Relaxed point defects in Ga2TeSe (Pmma)

Each is one defect in a periodic cell, named by the atoms that it adds and removes. Nearby atoms may have rearranged, and its site needn't be the most stable one. Unless it was free, the lattice is the bulk crystal's, which may come from another functional.

One interstitial Te atom (Ga32Se16Te17, charge -4), relaxed in r2SCAN+rVV10:
65
Lattice="0 7.8442 -6.7574 0 -7.8442 -6.7574 -16.6655 0 0" pbc="T T T"
Ga -11.22 0.013 -11.966
Te -7.174 0.04 -11.879
Te -1.191 0.046 -11.734
Ga -13.585 0.011 -10.982
Te -4.433 0.033 -9.996
Te -10.025 0.015 -9.252
Te -10.043 -3.862 -9.08
Ga -2.065 0.039 -9.135
Te -10.036 3.888 -9.08
Te -14.956 -3.947 -8.959
Ga -2.972 -3.778 -8.966
Ga -2.982 3.867 -8.976
Te -14.955 3.97 -8.957
Ga -5.4 -3.652 -8.893
Ga -5.408 3.747 -8.894
Te -15.344 0.011 -8.744
Se -6.487 -5.744 -8.065
Se -6.489 5.831 -8.06
Se -1.886 -5.82 -8.004
Ga -11.351 -1.828 -7.968
Ga -11.349 1.861 -7.969
Se -1.885 5.9 -8.007
Ga -11.225 -5.833 -7.785
Se -1.629 -2.046 -7.785
Ga -13.791 -1.88 -7.789
Ga -13.789 1.9 -7.79
Se -1.636 2.131 -7.795
Ga -11.222 5.853 -7.784
Ga -13.643 -5.889 -7.672
Se -6.725 -1.994 -7.696
Se -6.72 2.083 -7.697
Ga -13.64 5.908 -7.67
Ga -4.981 0.037 -7.491
Ga -5.465 -5.993 -5.837
Ga -3 -5.976 -5.751
Se -9.915 -5.532 -5.775
Ga -3.093 -1.873 -5.791
Ga -3.072 1.97 -5.781
Se -9.906 5.553 -5.778
Ga -5.458 6.078 -5.834
Ga -2.995 6.067 -5.753
Se -10.228 -1.843 -5.72
Se -10.225 1.866 -5.72
Ga -5.515 -2.052 -5.596
Ga -5.494 2.129 -5.606
Se -14.807 -5.833 -5.542
Se -14.836 -1.943 -5.541
Se -14.833 1.976 -5.542
Se -14.813 5.863 -5.543
Ga -11.247 -3.853 -4.667
Ga -11.244 3.878 -4.672
Te -1.772 -3.935 -4.565
Ga -11.317 0.013 -4.56
Te -1.735 0.039 -4.563
Te -1.765 4.027 -4.561
Ga -13.671 -3.905 -4.536
Ga -13.737 0.017 -4.48
Te -6.721 0.049 -4.477
Ga -13.669 3.938 -4.539
Te -6.669 -4.085 -4.442
Te -6.653 4.161 -4.446
Te -9.989 0.011 -2.248
Ga -5.424 0.043 -2.212
Ga -2.996 0.041 -2.239
Te -14.981 0.01 -2.128

One interstitial Te atom (Ga32Se16Te17, charge -5, atomic moments summing to 0.6 μB), loosely relaxed in r2SCAN+rVV10:
65
Lattice="0 7.8442 -6.7574 0 -7.8442 -6.7574 -16.6655 0 0" pbc="T T T"
Te -1.166 0.034 -12.029
Ga -11.302 0.013 -11.922
Te -7.13 0.039 -11.814
Ga -13.644 0.019 -10.883
Te -4.194 0.041 -10.013
Te -10.043 0.013 -9.222
Ga -1.748 0.042 -9.203
Te -10.009 -3.866 -9.053
Te -10.013 3.899 -9.059
Ga -3.012 -3.745 -9
Ga -3.015 3.825 -8.994
Te -14.962 -3.922 -8.932
Ga -5.429 -3.676 -8.934
Ga -5.432 3.748 -8.932
Te -14.972 3.97 -8.934
Te -15.457 0.024 -8.664
Se -6.511 -5.761 -8.076
Se -1.935 -5.795 -8.098
Se -6.508 5.833 -8.068
Se -1.936 5.875 -8.096
Ga -11.349 -1.845 -7.934
Ga -11.354 1.876 -7.949
Ga -11.239 -5.812 -7.763
Se -6.694 -1.967 -7.753
Ga -13.791 -1.828 -7.774
Ga -13.796 1.881 -7.779
Ga -11.237 5.847 -7.768
Se -1.673 -2.143 -7.732
Se -6.693 2.037 -7.75
Se -1.672 2.223 -7.728
Ga -13.656 -5.859 -7.637
Ga -13.655 5.903 -7.645
Ga -4.868 0.032 -7.534
Ga -5.454 -5.999 -5.848
Ga -2.992 -5.986 -5.829
Ga -3.084 -1.93 -5.755
Ga -3.083 2.01 -5.751
Ga -5.453 6.073 -5.838
Ga -2.992 6.059 -5.825
Se -9.942 -5.567 -5.734
Se -10.21 -1.841 -5.69
Se -10.221 1.879 -5.7
Se -9.939 5.596 -5.74
Ga -5.509 -2.043 -5.635
Ga -5.508 2.099 -5.631
Se -14.809 -5.812 -5.501
Se -14.83 -1.938 -5.51
Se -14.825 1.974 -5.51
Se -14.808 5.853 -5.508
Te -1.781 -3.986 -4.56
Ga -11.242 -3.846 -4.639
Te -1.755 0.038 -4.58
Ga -11.241 3.883 -4.634
Te -1.773 4.061 -4.561
Te -6.693 -4.075 -4.489
Ga -13.666 -3.89 -4.501
Ga -13.729 0.015 -4.454
Ga -11.305 0.019 -4.534
Te -6.756 0.029 -4.511
Ga -13.666 3.932 -4.505
Te -6.685 4.139 -4.489
Ga -5.446 0.035 -2.251
Ga -3.019 0.04 -2.271
Te -9.994 0.02 -2.208
Te -14.976 0.023 -2.1
